GeSbSe3 (R-3)

GeSbSe3 was derived from SiBiSe3 (R-3; itself a constructed crystal) by replacing Si by Ge, then replacing Bi by Sb.

The geometry is from r2SCAN+D3(BJ) (our DFT code, 500 eV cutoff) under symmetry constraints. Values from the hybrid HSE06+D3(BJ) (VASP) and rVV10 (our DFT code) follow a separate relaxation.

Computing times, on virtual CPUs of a shared AMD EPYC server
Method | k-points | One run
r2SCAN+D3(BJ) (our DFT code) | 4×4×4 | 38 s on 1 CPU
r2SCAN+D3(BJ) (VASP) | 4×4×4 | not given
rVV10 (our DFT code) | 4×4×4 | 29 s on 1 CPU
r2SCAN+rVV10 (our DFT code) | 4×4×4 | 29 s on 1 CPU
HSE12s (VASP) | 3×3×3 | not given
HSE06+D3(BJ) (VASP) | 3×3×3 | not given
One run is the wall time to compute the 10-atom cell from scratch, at fixed geometry with those k-points, plus any analysis of its bands, orbitals and charges, which differs between methods. Semilocal runs correct the energies, forces and stresses of HSE06+D3(BJ) (VASP) for a coarse k-mesh, and a single run's time leaves them out.

Spin-orbit coupling is left out of the properties listed below, though the crystal holds Sb. HSE06+D3(BJ) (VASP): In tests on layered crystals, this functional made a layer's own lattice about 1% too small, and put the layers about 3% too close. The HSE06+D3(BJ) k-mesh is coarse, which can put its gap about 0.05 eV off.

The crystal is trigonal (R-3). Its primitive cell in POSCAR format:
GeSbSe3
1.0
3.3854 1.9545 6.7503
-3.3854 1.9545 6.7503
0 -3.9091 6.7503
Ge Se Sb
2 6 2
Direct
0.5587 0.5587 0.5587
0.4413 0.4413 0.4413
0.7437 0.0718 0.4097
0.2563 0.9282 0.5903
0.0718 0.4097 0.7437
0.9282 0.5903 0.2563
0.4097 0.7437 0.0718
0.5903 0.2563 0.9282
0.8332 0.8332 0.8332
0.1668 0.1668 0.1668

Property | Method and value
Band gap (eV) | r2SCAN+D3(BJ) gives 0.36, HSE06+D3(BJ) gives 0.39, rVV10 gives 0.00
Formation energy (eV/atom) | r2SCAN+D3(BJ) gives −0.278, HSE06+D3(BJ) gives −0.268, rVV10 gives −0.240
Volume per atom (Å³) | r2SCAN+D3(BJ) gives 26.80, HSE06+D3(BJ) gives 25.16, rVV10 gives 27.67
Bulk modulus (GPa) | rVV10 gives 32
Harmonic-mean electron mass (m_e) | r2SCAN+D3(BJ) gives 0.127, HSE06+D3(BJ) gives 0.113
Harmonic-mean hole mass (m_e) | r2SCAN+D3(BJ) gives 0.39, HSE06+D3(BJ) gives 0.24

In r2SCAN+D3(BJ) the gap is direct; the valence edge is mainly Se p.

At 0 K, r2SCAN+D3(BJ) finds no imaginary vibration at the zone centre.